Relaxed point defects in HfSn2Ba3O9 (P4/mmm)

Each is one defect in a periodic cell, named by the atoms that it adds and removes. Nearby atoms may have rearranged, and its site needn't be the most stable one. Unless it was free, the lattice is the bulk crystal's, which may come from another functional.

Hf in place of one O atom (Ba24Hf9O71Sn16, charge -2), loosely relaxed in r2SCAN:
120
Lattice="8.3076 8.3076 0 -8.3076 8.3076 0 0 0 12.4006" pbc="T T T"
O 2.081 4.045 -0.001
Hf 0.042 4.144 0.001
O -2.062 4.221 0
O -4.177 6.243 0.001
O 4.131 6.217 0.001
O 6.246 8.24 0
Hf -8.266 8.317 0.001
Hf -4.141 8.316 0
O -2.076 8.307 0.001
Hf 0.006 8.297 0
O 2.065 8.261 0
Hf 4.145 8.331 0
O -6.227 8.416 -0.001
O 0.009 10.384 0.002
Hf 4.145 12.438 0
Hf -4.141 12.452 0
O -2.077 12.462 0.001
Hf 0.005 12.472 0
O 2.065 12.507 0
O 0.052 4.254 2.088
Ba -6.224 6.228 2.071
Ba -2.06 6.232 2.075
Ba 2.084 6.232 2.071
O -4.154 8.325 2.06
O 0 8.298 2.061
O 4.18 8.352 2.077
Ba -6.215 10.384 2.112
Ba -2.069 10.384 2.077
Ba 2.07 10.384 2.087
O -4.153 12.444 2.06
O 4.18 12.416 2.078
O -0.001 12.47 2.062
Ba -2.06 14.537 2.075
O 0.053 16.514 2.088
Ba -2.077 2.077 2.64
Sn 0.055 4.193 4.147
O 2.113 4.171 4.146
O -4.138 6.239 4.093
O 4.17 6.222 4.093
Sn -8.253 8.269 4.147
O -6.194 8.291 4.147
Sn -4.132 8.309 4.13
O -2.068 8.31 4.115
Sn -0.001 8.315 4.131
O 2.068 8.296 4.111
O -4.138 10.384 4.149
O 0.002 10.384 4.105
Sn -4.132 12.46 4.13
O -2.068 12.459 4.116
Sn -0.001 12.453 4.131
O 2.068 12.473 4.11
O 0.067 2.077 4.171
Sn -4.181 4.183 4.152
O -2.064 4.151 4.196
O 0.003 6.252 4.177
Sn 4.127 8.278 4.152
O 6.244 8.31 4.195
O 0.002 14.517 4.177
O 4.113 10.384 4.266
Ba -2.05 2.077 6.201
O 0.035 4.15 6.2
O -4.183 4.235 6.201
Ba -6.22 6.231 6.2
Ba -2.066 6.244 6.2
Ba 2.088 6.23 6.2
O 4.125 8.226 6.201
O -8.273 8.311 6.2
O -4.119 8.282 6.2
O 0.006 8.351 6.2
Ba -6.2 10.385 6.2
Ba -2.068 10.384 6.2
Ba 2.058 10.385 6.2
O 0.007 12.418 6.2
O -4.12 12.487 6.2
Ba -2.066 14.526 6.2
O 4.111 10.384 8.139
O 0.068 2.077 8.226
O -2.064 4.149 8.205
Sn -4.181 4.183 8.25
O 0.001 6.252 8.226
O 6.244 8.312 8.205
O 0 14.517 8.226
Sn 0.055 4.193 8.253
O 2.113 4.173 8.254
O -4.136 6.239 8.306
O 4.172 6.222 8.306
Sn -8.253 8.269 8.253
O -6.194 8.289 8.253
Sn -4.131 8.309 8.27
O -2.067 8.312 8.285
Sn 0 8.316 8.269
O 2.069 8.294 8.29
Sn 4.127 8.278 8.25
O -4.141 10.384 8.253
O 0.004 10.384 8.293
Sn -4.132 12.46 8.27
O -2.068 12.457 8.284
Sn 0 12.453 8.269
O 2.069 12.475 8.291
Ba -2.071 2.077 9.763
O 0.051 4.246 10.312
Ba -6.224 6.229 10.33
Ba -2.059 6.232 10.326
Ba 2.083 6.231 10.33
O -4.152 8.322 10.341
O 0 8.302 10.339
O 4.181 8.349 10.324
Ba -6.215 10.385 10.289
Ba -2.069 10.384 10.323
Ba 2.071 10.384 10.313
O -4.151 12.447 10.341
O 4.181 12.42 10.324
O 0 12.467 10.339
Ba -2.059 14.537 10.326
O 0.052 16.523 10.312
Hf -1.964 2.078 12.398
O -0.041 6.241 12.397
O -4.104 10.384 12.399
O 3.97 10.384 12.399
O -0.041 14.528 12.397

Hf in place of one O atom (Ba24Hf9O71Sn16, charge +3, atomic moments summing to 0.9 μB), loosely relaxed in r2SCAN:
120
Lattice="8.3076 8.3076 0 -8.3076 8.3076 0 0 0 12.4006" pbc="T T T"
O -4.153 6.231 0.018
O 4.154 6.228 0.018
O -2.089 8.328 0.019
O 4.107 10.383 0.01
O -2.089 12.438 0.019
Ba -6.188 10.383 1.828
O -0.04 4.299 1.948
O -0.039 16.467 1.948
Ba 2.053 6.246 2.004
Ba 6.126 6.156 1.983
Ba -2.182 6.303 1.983
Ba 6.084 10.383 1.951
Ba 2.054 14.52 2.003
O 4.077 4.087 2.09
O -0.018 8.25 2.066
O 4.111 8.293 2.057
O -4.23 8.372 2.09
Ba -2.072 10.383 2.061
Ba 2.037 10.383 2.059
O -0.018 12.516 2.066
O 4.111 12.473 2.057
Sn -0.282 4.306 3.913
Sn 8.027 8.152 3.913
O -2.257 4.423 4.126
O 3.869 6.133 4.112
O -4.439 6.325 4.112
O 6.051 8.036 4.126
O -2.084 8.126 4.105
Sn -0.039 8.311 4.119
Sn 4.03 8.264 4.105
O 2.009 8.393 4.106
O -0.13 10.383 4.094
O 4.212 10.383 4.105
O 2.009 12.373 4.106
Sn -0.039 12.455 4.12
Sn 4.029 12.502 4.105
O -2.084 12.64 4.105
O 0.134 6.203 4.235
Sn -4.139 8.364 4.154
Sn -4.139 12.402 4.154
O 0.134 14.563 4.235
O 2.081 3.552 4.281
O -6.227 8.907 4.28
O -3.835 10.383 4.255
Hf 0.817 2.076 4.958
O 0.131 0.561 6.198
O 0.131 3.589 6.199
Ba 2.089 6.203 6.226
Ba 6.183 6.2 6.222
Ba -6.219 6.255 6.226
Ba -2.125 6.259 6.221
O -0.014 8.332 6.181
O 4.081 8.274 6.173
Ba -1.954 10.383 6.246
Ba 2.029 10.383 6.18
Ba 5.958 10.383 6.225
O -0.014 12.435 6.181
O 4.08 12.492 6.173
O -4.071 8.278 6.263
O -4.07 12.489 6.263
Ba -5.58 10.383 6.792
O -0.004 6.145 8.095
O -0.004 14.622 8.095
O -2.071 4.069 8.163
Sn 0.027 8.28 8.244
Sn 4.14 8.314 8.25
O 6.237 8.389 8.163
O 4.086 10.383 8.22
Sn 0.028 12.486 8.245
Sn 4.14 12.452 8.25
Sn 0.018 0.063 8.257
Sn 0.019 4.088 8.257
O 2.156 4.172 8.315
O -4.093 6.186 8.283
O 4.214 6.272 8.283
O -2.019 8.25 8.29
O 2.074 8.243 8.253
O -6.153 8.287 8.315
O 0.041 10.383 8.273
O -2.019 12.516 8.29
O 2.074 12.523 8.252
Sn -4.048 8.21 8.353
Sn -4.048 12.557 8.353
O 0.117 2.075 8.526
O -3.925 10.383 8.473
O -0.028 4.224 10.283
Ba -2.052 6.198 10.307
Ba 2.068 6.234 10.306
Ba 6.255 6.26 10.307
O 0.008 8.262 10.299
O 4.154 8.33 10.302
Ba -2.002 10.383 10.344
Ba 2.053 10.383 10.295
Ba 6.202 10.383 10.294
O 4.153 12.436 10.302
O 0.008 12.503 10.299
Ba 2.068 14.532 10.306
O -0.028 16.542 10.283
O 4.197 4.211 10.359
O -4.111 8.248 10.359
Ba -6.194 10.383 10.382
Hf -0.033 4.17 12.307
O -0.044 6.238 12.333
Hf 8.275 8.288 12.307
O -0.044 14.528 12.333
O -0.001 2.076 12.375
O -2.106 4.116 12.367
O 2.061 4.16 12.356
Hf 4.153 4.156 12.39
O -6.246 8.299 12.356
Hf -4.155 8.302 12.39
Hf -0.008 8.298 12.381
O 2.06 8.275 12.382
Hf 4.122 8.307 12.368
O 6.202 8.342 12.367
O -4.178 10.383 12.372
O 0.019 10.383 12.388
Hf -0.008 12.468 12.381
O 2.06 12.491 12.382
Hf 4.122 12.459 12.368

Hf in place of one O atom (Ba24Hf9O71Sn16, charge +5, atomic moments summing to 0.7 μB), loosely relaxed in r2SCAN:
120
Lattice="8.3076 8.3076 0 -8.3076 8.3076 0 0 0 12.4006" pbc="T T T"
O -2.122 4.177 0.009
O -2.097 8.259 -0.001
Hf -0.03 8.297 0.009
O 6.187 8.277 0.01
O -4.132 10.382 0.023
Hf -0.027 12.47 0.01
O 2.041 4.094 0.08
O -6.266 8.365 0.08
O -0.012 6.172 0.163
O -0.009 14.596 0.168
Ba 5.663 10.377 1.488
O -4.176 4.176 2.048
Ba -6.177 6.176 2.034
Ba 6.177 6.182 2.012
Ba -2.13 6.27 2.019
Ba 2.129 6.282 2.028
O 4.135 8.277 2.048
Ba -5.98 10.384 2.015
Ba 1.988 10.385 2.041
O 4.184 4.192 2.086
O -4.13 8.268 2.087
O 0.006 8.363 2.079
Ba -2.053 10.38 2.082
O 0.005 12.401 2.079
O -0.008 3.626 2.329
O 0.002 0.559 2.35
Hf -0.81 2.105 3.428
O -0.213 6.307 4.011
O 4.009 10.377 4.037
O -0.209 14.458 4.01
O -1.939 3.625 4.101
O 2.168 4.344 4.146
O -6.161 8.151 4.148
Sn 4.118 8.338 4.124
Sn 0.008 8.358 4.145
O 6.413 8.849 4.122
O -4.248 10.384 4.149
Sn 0.01 12.406 4.144
Sn 4.123 12.421 4.123
O -3.941 6.162 4.153
O 4.389 6.3 4.154
O 2.071 8.165 4.153
Sn -4.081 8.29 4.152
O -2.051 8.415 4.153
O 0.125 10.382 4.177
O -2.047 12.344 4.152
Sn -4.072 12.478 4.152
O 2.073 12.591 4.152
Sn 0.208 4.472 4.302
Sn 0.18 16.302 4.29
O 0.01 0.074 6.219
O -4.083 4.114 6.186
O -0.006 4.116 6.231
O 4.167 4.174 6.211
O -4.147 8.289 6.21
O 0.013 8.263 6.208
O 4.223 8.346 6.186
Ba -2.057 10.382 6.23
Ba 2.061 10.385 6.231
O 0.012 12.502 6.206
Ba -6.126 6.153 6.295
Ba -2.096 6.294 6.285
Ba 2.185 6.312 6.309
Ba -6.118 10.381 6.285
Ba -2.095 14.475 6.287
Ba 6.144 10.386 6.47
O 0.029 14.557 8.249
O -0.015 2.077 8.319
O 2.079 4.127 8.273
Sn -4.156 4.163 8.268
O -2.063 4.163 8.309
Sn 0.018 4.16 8.309
O -4.165 6.23 8.258
O 0.028 6.214 8.262
O 4.146 6.231 8.261
Sn -8.288 8.303 8.302
O -6.228 8.335 8.274
Sn -4.144 8.309 8.282
O -2.076 8.284 8.281
Sn 0.001 8.303 8.273
O 2.086 8.319 8.258
Sn 4.152 8.299 8.269
O 6.247 8.298 8.303
O -4.148 10.384 8.257
O -0.014 10.384 8.282
O 4.167 10.384 8.306
Sn -4.144 12.458 8.281
O -2.075 12.483 8.283
Sn 0.002 12.465 8.271
O 2.086 12.451 8.255
O 4.127 4.138 10.335
O -4.168 4.197 10.301
Ba 2.047 6.212 10.291
Ba -2.079 6.255 10.303
O -0.007 8.25 10.337
O -4.181 8.319 10.336
O 4.144 8.262 10.301
Ba -6.199 10.384 10.314
Ba -2.063 10.382 10.312
Ba 2.02 10.384 10.299
Ba 6.2 10.385 10.281
O -0.004 12.522 10.336
Ba -2.077 14.513 10.302
Ba 2.048 14.555 10.289
O 0.012 4.171 10.37
O 0.011 16.594 10.367
O 3.996 10.381 12.249
Hf -0.01 0.03 12.347
Hf -4.246 4.253 12.297
Hf 4.06 8.203 12.292
O -0.142 2.075 12.394
Hf -0.012 4.121 12.353
O 4.083 6.2 12.37
O -4.225 6.257 12.374
Hf -4.154 8.318 12.382
O 2.042 8.257 12.385
O -0.029 10.384 12.377
Hf -4.154 12.446 12.382
O -2.096 12.507 12.396
O 2.042 12.508 12.385

Hf in place of one Ba atom (Ba23Hf9O72Sn16, charge +2), loosely relaxed in r2SCAN:
120
Lattice="8.3076 8.3076 0 -8.3076 8.3076 0 0 0 12.4006" pbc="T T T"
O 0.011 2.076 0.001
O -2.076 4.114 0.001
Hf 4.121 4.145 -0.001
O 2.057 4.181 -0.001
O -4.134 6.235 0
O -0.049 6.213 -0.001
O 4.174 6.226 0
O -6.251 8.279 0
Hf -4.187 8.315 -0.001
O -2.106 8.329 0
Hf -0.017 8.303 -0.001
Hf 4.148 8.307 0
O 6.232 8.346 -0.001
O 0.022 10.384 0
O 4.134 10.384 -0.001
O -2.105 12.439 0.001
Hf -0.017 12.465 -0.001
Hf 4.148 12.461 0
Ba 2.073 6.266 2.044
Ba 2.072 14.503 2.042
O 0.065 4.091 2.107
O 4.033 4.146 2.106
O -4.156 4.158 2.077
Ba -2.112 6.249 2.075
Ba 6.195 6.211 2.075
O -4.275 8.315 2.106
O 0.004 8.274 2.074
O 4.151 8.303 2.078
O -8.242 8.369 2.107
Ba -6.206 10.384 2.103
Ba -2.071 10.384 2.082
Ba 2.054 10.383 2.09
Ba 6.184 10.384 2.067
O 0.004 12.494 2.074
O -2.088 4.21 4.134
Sn -0.023 4.16 4.129
O 4.008 6.189 4.114
O -4.3 6.272 4.114
O -2.064 8.184 4.071
Sn -0.009 8.303 4.136
Sn 4.121 8.288 4.132
O 6.22 8.25 4.133
Sn 8.283 8.3 4.128
O 2.059 8.356 4.135
O -3.914 10.384 4.09
O -0.058 10.384 4.122
O 4.176 10.384 4.131
O 2.059 12.412 4.133
Sn -0.009 12.465 4.136
Sn 4.122 12.48 4.132
O -2.064 12.584 4.073
O 0.129 6.18 4.192
Sn -4.165 8.367 4.185
Sn -4.166 12.402 4.185
O 0.13 14.588 4.192
O -0.019 2.076 4.388
O 2.05 3.714 4.543
O -6.258 8.748 4.547
O 0.006 0.298 6.197
Hf 1.277 2.073 6.185
O 0.009 3.854 6.198
O -4.169 4.189 6.199
Ba -6.195 6.249 6.203
Ba 2.112 6.211 6.203
Ba -2.105 6.261 6.201
O -3.942 8.24 6.2
O -0.022 8.295 6.2
O 4.14 8.271 6.199
Ba -2.065 10.385 6.202
Ba 2.038 10.384 6.2
Ba 6.024 10.385 6.201
O -3.945 12.53 6.201
O -0.019 12.473 6.2
Ba -2.105 14.507 6.201
O 2.053 3.74 7.869
O -6.255 8.727 7.859
O -0.004 2.076 8.003
O 0.116 6.18 8.207
Sn -4.166 8.365 8.216
Sn -4.166 12.404 8.217
O 0.117 14.59 8.208
O -2.086 4.195 8.263
Sn -0.019 4.158 8.269
O 4.024 6.193 8.287
O -4.286 6.268 8.286
O -2.064 8.194 8.33
Sn -0.008 8.302 8.263
O 2.06 8.343 8.265
Sn 4.123 8.289 8.267
O 6.222 8.265 8.266
Sn 8.288 8.303 8.269
O -3.925 10.385 8.315
O -0.047 10.384 8.277
O 4.164 10.384 8.267
O 2.06 12.425 8.267
Sn -0.008 12.466 8.263
Sn 4.123 12.479 8.266
O -2.064 12.574 8.327
O 0.065 0.064 10.293
O 0.062 4.089 10.293
O 4.037 4.149 10.297
O -4.155 4.157 10.322
Ba -2.109 6.248 10.323
Ba 6.198 6.211 10.323
O -4.273 8.312 10.296
O 0.005 8.274 10.326
O 4.152 8.304 10.323
Ba -6.204 10.385 10.293
Ba -2.07 10.385 10.318
Ba 2.052 10.384 10.309
Ba 6.187 10.385 10.331
O 0.004 12.494 10.325
Ba 2.072 6.262 10.352
Ba 2.072 14.505 10.353
Hf -0.002 0.011 12.399
Hf -0.002 4.142 12.398
O 2.071 8.265 12.398
O -4.204 10.384 12.399
O 2.071 12.502 12.399
O -0.049 14.555 12.399

Sn in place of one O atom (Ba24Hf8O71Sn17, charge +2), loosely relaxed in r2SCAN:
120
Lattice="8.3076 8.3076 0 -8.3076 8.3076 0 0 0 12.4006" pbc="T T T"
O 0.013 2.045 0.048
O -2.082 4.114 0.017
Hf -0.015 4.141 0.009
O -4.14 6.226 0.028
O -0.033 6.211 0.04
O -2.088 8.315 0.019
Hf -0.01 8.311 0
O 4.142 10.39 0.01
O 2.081 12.482 0.01
O -0.068 16.189 1.84
Ba 6.059 6.085 1.873
Ba -6.12 10.415 1.908
Ba -6.174 6.178 2.019
Ba 2.051 6.239 2.032
O 4.084 8.306 2.043
Ba 2.063 10.383 2.048
Ba 6.133 10.406 1.987
O -0.017 12.502 2.044
O -4.128 4.148 2.079
O -0.002 4.068 2.125
O 4.128 4.127 2.054
Ba -2.107 6.247 2.081
O -4.194 8.345 2.089
O -0.011 8.324 2.068
Ba -2.08 10.386 2.052
Sn -0.407 16.108 3.754
Sn 4.157 4.171 4.143
O 3.829 6.195 4.127
O -4.292 6.274 4.132
O 0.102 6.292 4.092
O 5.979 7.817 4.061
O -2.084 8.204 4.127
Sn -0.03 8.333 4.131
Sn 4.026 8.274 4.115
O 2.014 8.463 4.137
O -0.141 10.378 4.109
O 4.3 10.351 4.126
O 2.085 12.308 4.101
Sn -0.009 12.394 4.112
Sn 4.144 12.456 4.136
O -2.077 12.658 4.1
O 2.089 3.951 4.169
O -2.06 4.182 4.155
Sn 0.017 4.315 4.178
Sn -4.133 8.377 4.162
O -6.19 8.721 4.224
O -3.93 10.437 4.182
O 0.271 14.387 4.252
Sn 0.461 1.625 4.653
O 0.011 0.251 6.192
O -4.166 4.176 6.199
O -0.002 4.306 6.245
Ba -6.2 6.27 6.218
Ba -2.094 6.262 6.23
Ba 2.069 6.267 6.249
O -4.113 8.346 6.247
O -0.018 8.306 6.202
O 4.135 8.32 6.195
Ba -2.029 10.398 6.236
Ba 2.06 10.399 6.208
O -0.013 12.409 6.189
Ba 6.191 6.203 6.265
Ba 6.038 10.452 6.32
O -4.081 12.512 6.256
Ba -5.811 10.527 6.573
Sn 0.014 0.073 8.234
O 6.227 8.384 8.238
Sn 0.022 12.481 8.242
O 2.084 12.522 8.248
O 0.001 14.597 8.172
O 0.068 2.145 8.276
O -2.09 4.136 8.279
Sn -4.167 4.187 8.279
Sn 0.004 4.19 8.288
O 2.121 4.218 8.325
Sn 4.217 4.229 8.33
O -4.119 6.24 8.272
O -0.018 6.248 8.333
O 4.194 6.273 8.281
O -6.187 8.344 8.278
Sn -4.103 8.296 8.317
O -2.057 8.317 8.288
Sn 0.005 8.318 8.274
O 2.073 8.297 8.267
Sn 4.14 8.332 8.262
O 0.03 10.39 8.26
O 4.12 10.415 8.257
O -2.042 12.502 8.301
O -4.053 10.418 8.386
O -0.002 0.045 10.254
Ba -2.091 2.093 10.31
Ba 2.079 2.087 10.329
O -4.163 4.166 10.333
O 4.166 4.194 10.343
Ba -6.237 6.238 10.286
Ba -2.053 6.233 10.334
Ba 2.054 6.254 10.328
Ba 6.249 6.264 10.278
O -4.133 8.28 10.349
O -0.008 8.312 10.335
O 4.133 8.336 10.309
Ba -2.035 10.385 10.323
Ba 2.054 10.386 10.306
O 0.031 12.433 10.287
O -0.011 4.148 10.354
O -0.028 14.5 12.178
O 6.205 8.325 12.336
Hf -0.016 16.581 12.281
O 2.066 4.148 12.392
Hf 4.143 4.144 12.361
O 4.146 6.226 12.383
O -6.238 8.291 12.365
Hf -4.15 8.293 12.394
O 2.06 8.284 12.375
Hf 4.127 8.317 12.369
O -4.191 10.38 12.376
O 0.016 10.382 12.39
O -2.087 12.429 12.372
Hf 0.005 12.461 12.359
Hf 4.146 12.464 12.384

Sn in place of one O atom (Ba24Hf8O71Sn17, charge +4), loosely relaxed in r2SCAN:
120
Lattice="8.3076 8.3076 0 -8.3076 8.3076 0 0 0 12.4006" pbc="T T T"
O 0.01 2.076 0.02
O -4.147 6.23 0.013
O 4.161 6.23 0.013
O -2.089 8.319 0.012
O 4.143 10.384 0.017
O -2.089 12.448 0.011
Ba -6.14 10.384 1.833
Ba 6.135 6.155 1.984
Ba -2.173 6.304 1.984
Ba 2.094 6.289 1.993
Ba -2.086 10.384 2.049
Ba 2.071 10.384 2.046
Ba 6.138 10.383 1.987
Ba 2.094 14.477 1.994
O 4.087 4.113 2.091
O -4.156 4.17 2.071
O -0.033 4.201 2.069
O -4.221 8.347 2.091
O -0.009 8.278 2.069
O 4.152 8.289 2.071
O -0.009 12.489 2.069
O -0.033 16.566 2.069
Sn -0.149 4.517 4.018
Sn -0.148 16.251 4.018
O -2.126 4.328 4.132
O 3.934 6.173 4.119
O -4.374 6.287 4.119
O 6.182 8.132 4.131
O -2.084 8.179 4.119
Sn -4.145 8.339 4.144
Sn 4.09 8.295 4.118
Sn -0.011 8.381 4.127
O 2.057 8.463 4.117
O -0.157 10.384 4.077
O 4.288 10.384 4.123
O 2.057 12.305 4.117
Sn -4.144 12.429 4.144
Sn -0.012 12.386 4.127
Sn 4.09 12.472 4.117
O -2.084 12.589 4.12
O 1.913 3.726 4.187
O -6.395 8.736 4.187
O -4.051 10.384 4.229
O 0.226 6.372 4.278
O 0.225 14.395 4.278
Sn 0.575 2.077 4.687
O 0.032 0.401 6.035
O 0.033 3.753 6.035
O -4.176 4.189 6.185
O 4.168 4.18 6.232
Ba 6.168 6.171 6.241
Ba -2.139 6.289 6.241
O -4.139 8.28 6.232
O 4.132 8.271 6.185
O -0.013 8.396 6.199
Ba -2.008 10.384 6.239
Ba 2.049 10.384 6.214
O -0.012 12.372 6.199
Ba -6.184 6.184 6.26
Ba 2.124 6.277 6.259
Ba 5.989 10.384 6.279
Ba -5.76 10.384 6.652
O -0.018 6.165 8.101
O -0.018 14.603 8.101
O -2.062 4.091 8.2
O 6.245 8.369 8.2
O 4.106 10.384 8.24
Sn 0.006 0.036 8.255
O 0.111 2.076 8.304
Sn 0.006 4.116 8.255
O 2.107 4.178 8.272
Sn 4.211 4.217 8.329
O -4.104 6.203 8.284
O 4.204 6.257 8.284
Sn -4.096 8.243 8.329
O -6.201 8.282 8.272
O -2.055 8.279 8.274
Sn 0.011 8.3 8.253
O 2.077 8.257 8.265
Sn 4.147 8.312 8.269
O 0.02 10.384 8.325
O -2.055 12.488 8.274
Sn 0.012 12.468 8.253
O 2.077 12.511 8.265
Sn 4.147 12.456 8.269
O -4.041 10.384 8.384
O -0.012 4.166 10.305
O 4.159 4.182 10.344
Ba -2.055 6.21 10.314
Ba 2.066 6.241 10.318
O -0.004 8.237 10.307
O -4.148 8.277 10.344
O 4.167 8.327 10.314
O 8.295 8.294 10.305
Ba -2.035 10.384 10.328
Ba 2.056 10.383 10.305
Ba 6.221 10.384 10.314
O 4.167 12.441 10.314
O -0.003 12.531 10.307
Ba 2.065 14.527 10.317
Ba -2.055 14.558 10.314
Ba -6.227 10.383 10.362
O -2.086 4.133 12.389
Hf -0.02 4.168 12.353
O 2.065 4.166 12.384
Hf 4.153 4.159 12.377
O -0.029 6.225 12.392
O -6.243 8.293 12.384
Hf -4.155 8.3 12.377
Hf -0.005 8.305 12.39
O 2.072 8.286 12.387
Hf 4.144 8.314 12.374
O 6.222 8.327 12.389
Hf 8.288 8.292 12.353
O -4.175 10.384 12.375
O 0.007 10.384 12.373
Hf -0.005 12.462 12.39
O 2.072 12.481 12.387
Hf 4.144 12.452 12.374
O -0.029 14.542 12.392

Sn in place of one O atom (Ba24Hf8O71Sn17, charge +6), loosely relaxed in r2SCAN:
120
Lattice="8.3076 8.3076 0 -8.3076 8.3076 0 0 0 12.4006" pbc="T T T"
O 1.815 3.636 0.022
O -2.121 4.251 0.04
O 3.926 6.179 0
O -4.381 6.284 0
O -2.113 8.205 0.01
O 6.186 8.212 0.04
Hf 4.06 8.301 0.023
Hf -0.006 8.394 0.015
O 2.038 8.42 0.013
O -6.493 8.827 0.023
O -0.154 10.385 0.006
O 4.201 10.385 0.016
Hf -0.006 12.377 0.014
O 2.037 12.35 0.013
Hf 4.06 12.469 0.023
O -2.113 12.564 0.009
Hf -0.191 4.505 0.186
Hf -0.192 16.266 0.186
O 4.1 4.127 2.047
O -4.208 8.335 2.047
O -0.041 0.088 2.082
O -0.041 4.066 2.081
O -0.025 8.319 2.073
O 4.123 8.284 2.083
Ba 2.059 10.385 2.15
O -0.025 12.451 2.073
O 4.123 12.486 2.084
Ba 6.124 6.159 2.209
Ba -2.184 6.303 2.209
Ba 2.105 6.294 2.189
Ba -2.067 10.385 2.157
Ba 6.081 10.385 2.2
Ba 2.105 14.476 2.189
Ba -6.145 10.384 2.318
O -2.09 4.139 4.126
O 2.064 4.17 4.135
Sn 4.148 4.159 4.144
O -4.153 6.232 4.127
O -0.032 6.213 4.069
O 4.154 6.231 4.127
O -6.244 8.292 4.136
Sn -4.159 8.303 4.145
O -2.09 8.313 4.122
Sn -0.007 8.299 4.148
O 2.068 8.286 4.146
O 6.217 8.323 4.126
O 4.139 10.385 4.113
O -2.09 12.457 4.122
Sn -0.007 12.471 4.148
O 2.068 12.484 4.146
O -0.032 14.557 4.069
O 0.007 2.078 4.167
Sn -0.02 4.151 4.164
Sn 4.139 8.311 4.162
Sn 8.287 8.312 4.164
O -4.155 10.385 4.155
O 0.005 10.385 4.174
Sn 4.139 12.459 4.163
Ba -6.202 10.385 6.123
O -0.007 4.187 6.2
O 4.145 4.191 6.177
Ba -2.049 6.199 6.176
Ba 2.071 6.244 6.186
Ba 6.258 6.264 6.175
O -0.001 8.201 6.217
O -4.162 8.272 6.177
O 4.181 8.339 6.212
Ba -2.02 10.385 6.172
Ba 2.056 10.385 6.203
Ba 6.201 10.385 6.185
O 4.18 12.432 6.212
O -0.001 12.569 6.216
Ba 2.072 14.526 6.186
O -0.007 16.583 6.2
O -3.96 10.385 8.089
Sn 0.016 0.049 8.212
O 0.21 2.077 8.247
Sn 0.016 4.105 8.212
Sn 4.243 4.268 8.172
O -4.09 6.178 8.245
O 4.218 6.284 8.244
Sn -4.064 8.194 8.172
O 0.017 10.385 8.228
O -2.035 4.063 8.35
O 2.111 4.199 8.274
O -2.036 8.249 8.259
O -6.196 8.264 8.274
Sn 0.019 8.288 8.271
O 2.075 8.253 8.274
Sn 4.15 8.327 8.253
O 6.272 8.399 8.35
O 4.09 10.385 8.288
Sn 4.15 12.443 8.253
O -2.036 12.521 8.258
Sn 0.019 12.481 8.271
O 2.074 12.517 8.274
O -0.011 6.129 8.479
O -0.011 14.641 8.479
Ba -5.597 10.385 9.719
Ba -1.98 10.385 10.237
O -4.18 4.184 10.336
O 4.177 4.198 10.273
Ba 6.171 6.204 10.264
Ba -2.136 6.259 10.264
Ba 2.126 6.293 10.253
O -4.13 8.264 10.274
O -0.018 8.347 10.337
O 4.127 8.278 10.336
Ba 2.053 10.385 10.281
Ba 5.957 10.384 10.264
O -0.018 12.423 10.337
Ba 2.126 14.477 10.254
O -0.064 0.539 10.634
O -0.064 3.616 10.634
Sn 0.839 2.078 11.593
O 0.137 6.326 12.342
O -4.101 10.385 12.267
O 0.136 14.445 12.341
Hf -4.078 8.335 12.394
Hf -4.078 12.435 12.393
